Relaxed crystal structures

Nd(HCO2)3 (R3m), relaxed in r2SCAN+rVV10:
{"group": "R3m", "cell": {"a": 10.542, "c": 4.062}, "sites": [["Nd", "3a", 0, 0, 0], ["H", "9b", 0.161, 0.839, 0.4655], ["C", "9b", 0.1801, 0.8199, 0.2089], ["O", "9b", 0.1339, 0.8661, 0.9815], ["O", "9b", 0.2487, 0.7513, 0.1635]]}

Al2CO (P63mc), relaxed in r2SCAN+rVV10:
{"group": "P6_3mc", "cell": {"a": 3.042, "c": 9.827}, "sites": [["Al", "2b", "1/3", "2/3", 0], ["Al", "2a", 0, 0, 0.2092], ["C", "2b", "1/3", "2/3", 0.6215], ["O", "2a", 0, 0, 0.3933]]}
